Relaxed point defects in WGa2N4 (R-3)

Each is one defect in a periodic cell, named by the atoms that it adds and removes. Nearby atoms may have rearranged, and its site needn't be the most stable one. Unless it was free, the lattice is the bulk crystal's, which may come from another functional.

One interstitial H atom (Ga24HN48W12, charge +1), loosely relaxed in r2SCAN+rVV10:
85
Lattice="7.1862 -4.149 6.3966 -7.1862 -4.149 6.3966 0 -8.2979 -6.3966" pbc="T T T"
N -2.215 -9.791 -4.011
N 2.402 -9.469 -4.003
N -0.169 -5.656 -4.001
Ga -1.689 -10.704 -2.403
Ga 2.915 -8.543 -2.409
Ga -1.229 -5.659 -2.397
Ga 1.225 -10.986 -0.808
N -2.151 -9.81 -0.767
N 2.367 -9.402 -0.753
Ga -2.917 -8.044 -0.801
Ga 1.682 -5.875 -0.817
N -0.233 -5.688 -0.769
Ga -4.258 -12.705 0.787
N -2.379 -12.415 0.811
N 4.79 -11.34 0.828
N 0.176 -10.966 0.794
N -5.033 -10.936 0.83
W -1.661 -10.695 0.796
Ga 6 -9.854 0.781
W 2.838 -8.539 0.796
N -2.393 -7.128 0.804
N 2.206 -6.81 0.792
W -1.251 -5.671 0.792
N -2.381 -4.184 0.76
N 0.237 -2.602 0.836
Ga -1.683 -2.416 0.794
N 4.805 -8.304 1.027
H 4.832 -8.301 2.104
N 2.31 -9.366 2.333
N -0.242 -13.962 2.439
N 2.438 -12.45 2.39
W 4.287 -12.221 2.395
Ga 1.222 -10.999 2.392
W -5.518 -10.055 2.393
N -2.148 -9.815 2.361
N -4.806 -8.334 2.399
Ga -2.925 -8.044 2.404
Ga 1.672 -5.873 2.399
N -0.243 -5.678 2.354
N 5.069 -5.634 2.438
N -4.81 -5.253 2.427
N 2.375 -4.111 2.392
W 1.246 -2.622 2.395
N 4.806 -8.274 3.854
W -1.246 -13.967 4.004
N 4.803 -11.345 3.954
N -5.036 -10.937 3.961
N 0.234 -10.918 4.027
Ga -1.689 -10.71 3.987
Ga 2.908 -8.535 3.997
N -2.369 -7.206 4.038
N 2.14 -6.78 4.022
W 5.543 -6.528 3.991
Ga -1.247 -5.632 3.989
W -4.288 -4.382 3.988
N -2.438 -4.151 3.988
N 0.231 -2.602 3.955
N -2.385 -12.481 4.09
Ga 1.712 -14.187 5.592
N -0.218 -13.995 5.554
N 2.382 -12.41 5.587
W 1.255 -10.929 5.582
N -2.228 -9.804 5.591
N 2.404 -9.472 5.573
N -4.748 -8.287 5.6
W -2.897 -8.066 5.596
Ga -5.939 -6.805 5.604
W 1.645 -5.907 5.592
N 5.037 -5.67 5.551
N -0.185 -5.628 5.586
N -4.809 -5.245 5.552
N 2.375 -4.19 5.595
Ga 4.25 -3.901 5.595
N 0.252 -10.909 7.152
Ga -1.635 -10.641 7.182
Ga 2.918 -8.555 7.189
N -2.365 -7.201 7.154
N 2.129 -6.796 7.153
Ga -1.24 -5.636 7.191
Ga 1.251 -10.96 8.795
Ga -2.929 -8.025 8.794
Ga 1.675 -5.898 8.79
N 0.182 -10.964 10.4
N -2.391 -7.124 10.401
N 2.215 -6.808 10.389

One interstitial H atom (Ga24HN48W12, charge -1), loosely relaxed in r2SCAN+rVV10:
85
Lattice="7.1862 -4.149 6.3966 -7.1862 -4.149 6.3966 0 -8.2979 -6.3966" pbc="T T T"
N -2.3 -9.826 -4.017
H 0.332 -9.039 -4.023
N -0.188 -5.632 -4.015
Ga -1.706 -10.707 -2.408
Ga 2.955 -8.568 -2.43
Ga -1.251 -5.635 -2.414
Ga 1.236 -10.939 -0.826
N -2.164 -9.795 -0.778
N 2.372 -9.377 -0.776
Ga -2.938 -8.033 -0.818
Ga 1.682 -5.896 -0.825
N -0.237 -5.706 -0.784
N -2.34 -12.399 0.745
Ga -4.222 -12.722 0.798
N 4.806 -11.347 0.826
N -5.02 -10.949 0.828
N 0.188 -10.921 0.791
W -1.648 -10.675 0.781
Ga 5.934 -9.775 0.786
W 2.891 -8.502 0.784
N 4.748 -8.283 0.795
N -2.41 -7.132 0.79
N 2.216 -6.778 0.797
W -1.254 -5.679 0.782
N -2.393 -4.196 0.782
N 0.191 -2.678 0.787
Ga -1.707 -2.418 0.78
N 2.366 -9.365 2.346
N -0.252 -5.732 2.337
N -0.221 -13.973 2.421
N -4.525 -13.725 2.38
N 2.431 -12.421 2.389
W 4.289 -12.224 2.384
Ga 1.25 -10.937 2.384
W -5.543 -10.075 2.384
N -2.149 -9.811 2.354
N -4.821 -8.348 2.384
Ga -2.941 -8.048 2.39
Ga 1.697 -5.774 2.378
N 5.014 -5.614 2.432
N -4.829 -5.258 2.421
N 2.309 -4.002 2.38
W 1.128 -2.402 2.382
N 4.804 -11.346 3.945
N -5.027 -10.951 3.941
W -1.227 -13.968 3.993
N -2.341 -12.475 4.024
N 0.241 -10.883 4.018
Ga -1.685 -10.7 3.987
Ga 2.919 -8.517 3.975
N 4.805 -8.251 3.974
N -2.376 -7.201 4.017
N 2.143 -6.747 4.006
W 5.52 -6.522 3.978
Ga -1.243 -5.627 3.973
W -4.307 -4.388 3.986
N -2.459 -4.162 3.983
N 0.187 -2.674 3.98
N 5.022 -5.657 5.546
Ga 1.694 -14.19 5.601
N -0.226 -13.99 5.563
N 2.361 -12.405 5.587
W 1.239 -10.912 5.582
N -2.212 -9.782 5.582
N 2.385 -9.454 5.569
N -4.752 -8.297 5.564
W -2.899 -8.059 5.581
Ga -5.955 -6.824 5.594
W 1.657 -5.887 5.578
N -0.179 -5.634 5.569
N -4.817 -5.249 5.552
N 2.372 -4.165 5.6
Ga 4.254 -3.885 5.587
N 0.222 -10.89 7.143
N -2.357 -7.195 7.133
N 2.141 -6.786 7.142
Ga -1.7 -10.676 7.204
Ga 2.911 -8.553 7.186
Ga -1.227 -5.64 7.183
Ga 1.23 -10.972 8.779
Ga -3.017 -7.974 8.779
Ga 1.698 -5.877 8.778
N 0.171 -10.945 10.38
N -2.371 -7.123 10.395
N 2.204 -6.806 10.388

One interstitial H atom (Ga24HN48W12, atomic moments summing to 0.6 μB), loosely relaxed in r2SCAN+rVV10:
85
Lattice="7.1862 -4.149 6.3966 -7.1862 -4.149 6.3966 0 -8.2979 -6.3966" pbc="T T T"
N -2.245 -9.801 -4.014
H 0.36 -9 -4.026
N -0.188 -5.627 -4.017
Ga -1.706 -10.708 -2.406
Ga 2.945 -8.539 -2.4
Ga -1.246 -5.63 -2.411
Ga 1.241 -10.944 -0.812
N -2.152 -9.796 -0.776
N 2.369 -9.384 -0.775
Ga -2.933 -8.034 -0.818
Ga 1.675 -5.887 -0.818
N -0.24 -5.688 -0.776
Ga -4.235 -12.691 0.768
N -2.358 -12.401 0.77
N 4.812 -11.347 0.826
N -5.046 -10.94 0.824
N 0.185 -10.938 0.793
W -1.649 -10.677 0.785
Ga 5.937 -9.775 0.781
W 2.892 -8.513 0.787
N 4.745 -8.291 0.788
N -2.404 -7.126 0.791
N 2.216 -6.787 0.791
W -1.254 -5.672 0.786
N -2.387 -4.189 0.786
N 0.216 -2.635 0.811
Ga -1.708 -2.416 0.782
N -2.15 -9.802 2.349
N 2.371 -9.378 2.347
N -0.245 -5.7 2.345
N -0.228 -13.983 2.422
N -4.69 -13.641 2.379
N 2.435 -12.43 2.384
W 4.288 -12.214 2.386
Ga 1.247 -10.947 2.389
W -5.542 -10.055 2.384
N -4.822 -8.333 2.385
Ga -2.943 -8.04 2.389
Ga 1.683 -5.851 2.384
N 5.021 -5.641 2.423
N -4.826 -5.249 2.42
N 2.349 -4.072 2.387
W 1.211 -2.564 2.384
N 4.812 -11.342 3.946
N -5.048 -10.941 3.945
W -1.242 -13.966 3.985
N -2.359 -12.471 3.995
N 0.237 -10.893 4.018
Ga -1.683 -10.694 3.981
Ga 2.923 -8.535 3.979
N 4.806 -8.254 3.982
N -2.386 -7.195 4.021
N 2.147 -6.765 4.013
W 5.522 -6.53 3.982
Ga -1.248 -5.632 3.978
W -4.302 -4.38 3.981
N -2.449 -4.157 3.985
N 0.214 -2.627 3.959
N -0.237 -13.989 5.548
N 5.034 -5.654 5.549
N -4.821 -5.242 5.546
Ga 1.686 -14.182 5.591
N 2.366 -12.405 5.584
W 1.24 -10.916 5.582
N -2.219 -9.778 5.578
N 2.387 -9.459 5.573
N -4.757 -8.291 5.577
W -2.906 -8.056 5.584
Ga -5.952 -6.812 5.581
W 1.654 -5.893 5.579
N -0.182 -5.636 5.573
N 2.371 -4.171 5.587
Ga 4.253 -3.885 5.59
N 0.221 -10.9 7.141
N -2.383 -7.182 7.143
N 2.148 -6.781 7.142
Ga -1.695 -10.69 7.186
Ga 2.912 -8.551 7.183
Ga -1.233 -5.636 7.182
Ga 1.226 -10.959 8.776
Ga -2.95 -8.019 8.779
Ga 1.691 -5.88 8.777
N 0.171 -10.949 10.381
N -2.398 -7.117 10.388
N 2.213 -6.8 10.384

One interstitial H atom (Ga24HN48W12, charge +1), loosely relaxed in HSE06:
85
Lattice="7.1862 -4.149 6.3966 -7.1862 -4.149 6.3966 0 -8.2979 -6.3966" pbc="T T T"
N -2.205 -9.794 -4.014
N 2.396 -9.461 -4.005
N -0.176 -5.665 -4.008
Ga -1.682 -10.708 -2.4
Ga 2.915 -8.534 -2.41
Ga -1.236 -5.664 -2.399
Ga 1.227 -10.981 -0.805
N -2.138 -9.814 -0.761
Ga -2.917 -8.05 -0.803
Ga 1.674 -5.873 -0.816
N -0.244 -5.697 -0.767
N 2.365 -9.386 -0.746
Ga -4.254 -12.69 0.788
N -2.372 -12.41 0.807
N 4.794 -11.359 0.83
N 0.18 -10.956 0.802
N -5.044 -10.925 0.836
W -1.651 -10.696 0.796
Ga 5.989 -9.86 0.776
W 2.836 -8.526 0.794
N -2.389 -7.135 0.805
N 2.196 -6.808 0.8
W -1.256 -5.679 0.79
N -2.377 -4.193 0.76
N 0.252 -2.599 0.84
Ga -1.671 -2.427 0.794
N 4.8 -8.302 1.022
H 4.826 -8.298 2.093
N 2.316 -9.355 2.328
N -0.258 -5.682 2.349
N -0.251 -13.976 2.444
N 2.446 -12.451 2.393
W 4.293 -12.233 2.391
Ga 1.232 -10.995 2.398
W -5.529 -10.054 2.395
N -2.136 -9.824 2.357
N -4.811 -8.34 2.402
Ga -2.927 -8.058 2.401
Ga 1.661 -5.86 2.404
N 5.082 -5.64 2.441
N -4.811 -5.238 2.434
N 2.374 -4.101 2.395
W 1.251 -2.613 2.398
N 4.805 -11.361 3.945
N 4.807 -8.272 3.856
W -1.255 -13.974 4.002
N -5.049 -10.931 3.958
N 0.247 -10.913 4.038
Ga -1.679 -10.72 3.987
Ga 2.908 -8.519 4
N -2.374 -7.221 4.041
N 2.126 -6.77 4.029
W 5.552 -6.534 3.988
Ga -1.263 -5.637 3.988
W -4.293 -4.372 3.991
N -2.446 -4.149 3.987
N 0.242 -2.592 3.952
N -2.384 -12.489 4.079
N -0.233 -13.999 5.546
N 5.049 -5.682 5.545
N -4.805 -5.232 5.55
Ga 1.7 -14.179 5.593
N 2.379 -12.403 5.59
W 1.264 -10.92 5.586
N -2.217 -9.803 5.588
N 2.399 -9.462 5.572
N -4.741 -8.291 5.602
W -2.893 -8.076 5.595
Ga -5.924 -6.801 5.604
W 1.634 -5.903 5.595
N -0.191 -5.637 5.583
N 2.368 -4.192 5.598
Ga 4.246 -3.917 5.594
N 0.264 -10.897 7.15
N -2.365 -7.213 7.147
N 2.118 -6.79 7.147
Ga -1.625 -10.642 7.18
Ga 2.919 -8.548 7.192
Ga -1.246 -5.64 7.193
Ga 1.26 -10.955 8.795
Ga -2.928 -8.031 8.792
Ga 1.672 -5.895 8.789
N 0.187 -10.955 10.403
N -2.39 -7.132 10.404
N 2.207 -6.807 10.392

One interstitial H atom (Ga24HN48W12, charge -1), loosely relaxed in HSE06:
85
Lattice="7.1862 -4.149 6.3966 -7.1862 -4.149 6.3966 0 -8.2979 -6.3966" pbc="T T T"
N -2.288 -9.827 -4.023
H 0.303 -9.079 -4.035
N -0.195 -5.641 -4.02
Ga -1.698 -10.708 -2.409
Ga 2.957 -8.561 -2.426
Ga -1.258 -5.64 -2.414
Ga 1.242 -10.938 -0.824
N -2.151 -9.802 -0.771
N 2.373 -9.367 -0.768
Ga -2.932 -8.041 -0.816
Ga 1.676 -5.891 -0.821
N -0.247 -5.71 -0.78
N -2.335 -12.394 0.747
Ga -4.221 -12.708 0.797
N 4.802 -11.365 0.83
N -5.034 -10.94 0.834
N 0.193 -10.918 0.796
W -1.637 -10.678 0.782
Ga 5.918 -9.783 0.784
W 2.886 -8.493 0.785
N 4.739 -8.283 0.792
N -2.402 -7.137 0.795
N 2.207 -6.777 0.803
W -1.258 -5.683 0.78
N -2.389 -4.202 0.777
N 0.208 -2.665 0.793
Ga -1.693 -2.426 0.773
N 2.369 -9.356 2.342
N -0.265 -5.723 2.333
N -0.233 -13.984 2.425
N -4.539 -13.705 2.38
N 2.438 -12.425 2.39
W 4.293 -12.237 2.385
Ga 1.261 -10.936 2.387
W -5.555 -10.074 2.387
N -2.137 -9.82 2.351
N -4.828 -8.353 2.385
Ga -2.944 -8.062 2.39
Ga 1.689 -5.759 2.382
N 5.03 -5.621 2.433
N -4.826 -5.243 2.426
N 2.309 -3.992 2.384
W 1.136 -2.387 2.388
N 4.806 -11.361 3.941
N -5.04 -10.945 3.94
W -1.235 -13.973 3.991
N -2.337 -12.479 4.02
N 0.257 -10.883 4.027
Ga -1.671 -10.706 3.987
Ga 2.923 -8.505 3.972
N 4.81 -8.247 3.969
N -2.38 -7.214 4.02
N 2.129 -6.741 4.012
W 5.531 -6.526 3.971
Ga -1.257 -5.631 3.971
W -4.308 -4.375 3.985
N -2.464 -4.158 3.98
N 0.199 -2.655 3.98
N 5.032 -5.667 5.534
N -4.81 -5.235 5.544
Ga 1.683 -14.181 5.602
N -0.24 -13.992 5.556
N 2.364 -12.399 5.59
W 1.251 -10.905 5.586
N -2.202 -9.78 5.579
N 2.385 -9.447 5.566
N -4.746 -8.296 5.564
W -2.898 -8.068 5.58
Ga -5.943 -6.815 5.595
W 1.645 -5.887 5.579
N -0.186 -5.644 5.565
N 2.367 -4.173 5.603
Ga 4.251 -3.899 5.584
N 0.235 -10.884 7.139
N -2.36 -7.207 7.128
N 2.128 -6.78 7.138
Ga -1.692 -10.682 7.2
Ga 2.912 -8.544 7.186
Ga -1.235 -5.645 7.182
Ga 1.238 -10.965 8.78
Ga -3.019 -7.982 8.781
Ga 1.689 -5.875 8.779
N 0.176 -10.937 10.382
N -2.369 -7.126 10.399
N 2.198 -6.804 10.392

One interstitial H atom (Ga24HN48W12, atomic moments summing to 0.9 μB), loosely relaxed in HSE06:
85
Lattice="7.1862 -4.149 6.3966 -7.1862 -4.149 6.3966 0 -8.2979 -6.3966" pbc="T T T"
N -2.209 -9.787 -4.015
N 2.39 -9.458 -4.023
N -0.163 -5.682 -3.995
Ga -1.682 -10.704 -2.405
Ga 2.918 -8.541 -2.418
Ga -1.235 -5.655 -2.395
Ga 1.24 -10.952 -0.816
N -2.131 -9.809 -0.764
N 2.361 -9.399 -0.813
Ga -2.917 -8.046 -0.801
Ga 1.685 -5.899 -0.785
N -0.244 -5.68 -0.768
Ga -4.251 -12.689 0.783
N -2.368 -12.407 0.799
N 4.797 -11.367 0.833
N 0.187 -10.951 0.804
N -5.034 -10.925 0.833
W -1.641 -10.693 0.794
Ga 5.998 -9.863 0.784
W 2.826 -8.58 0.791
N -2.383 -7.132 0.805
N 2.147 -6.807 0.804
W -1.252 -5.671 0.792
N -2.376 -4.186 0.77
N 0.249 -2.604 0.829
Ga -1.671 -2.42 0.792
N 4.828 -8.333 1.013
H 4.832 -8.325 2.074
N -0.251 -13.992 2.436
N 2.44 -12.449 2.4
W 4.284 -12.226 2.397
Ga 1.252 -10.955 2.408
W -5.516 -10.051 2.397
N -2.131 -9.82 2.355
N 2.327 -9.367 2.395
N -4.809 -8.329 2.395
Ga -2.926 -8.054 2.4
Ga 1.667 -5.885 2.378
N -0.263 -5.669 2.356
N -4.814 -5.235 2.437
N 2.368 -4.103 2.401
W 1.249 -2.616 2.389
N 4.818 -8.256 3.889
N 0.233 -2.606 3.939
W -1.248 -13.984 3.996
N -2.369 -12.493 4.046
N 4.81 -11.359 3.95
N -5.025 -10.917 3.954
Ga -1.677 -10.72 3.987
Ga 2.91 -8.521 4.005
N -2.375 -7.216 4.038
N 2.134 -6.757 4.036
W 5.556 -6.523 3.992
Ga -1.264 -5.63 3.989
W -4.295 -4.367 3.99
N -2.45 -4.144 3.992
N 0.242 -10.918 4.051
N -0.23 -14.014 5.545
N 5.049 -5.669 5.548
N -4.808 -5.232 5.545
Ga 1.701 -14.174 5.596
N 2.38 -12.4 5.598
W 1.261 -10.913 5.594
N -2.214 -9.802 5.586
N 2.395 -9.453 5.592
N -4.738 -8.295 5.589
W -2.895 -8.076 5.591
Ga -5.922 -6.81 5.6
W 1.631 -5.9 5.595
N -0.197 -5.641 5.582
N 2.36 -4.19 5.603
Ga 4.235 -3.907 5.594
N -2.375 -7.212 7.147
N 0.254 -10.889 7.15
Ga -1.659 -10.678 7.179
Ga 2.922 -8.541 7.198
N 2.123 -6.786 7.152
Ga -1.249 -5.643 7.189
Ga 1.254 -10.95 8.79
N -2.101 -9.789 8.836
Ga -2.936 -8.039 8.789
Ga 1.673 -5.89 8.788
N 0.192 -10.947 10.401
N -2.394 -7.133 10.4
N 2.205 -6.802 10.394
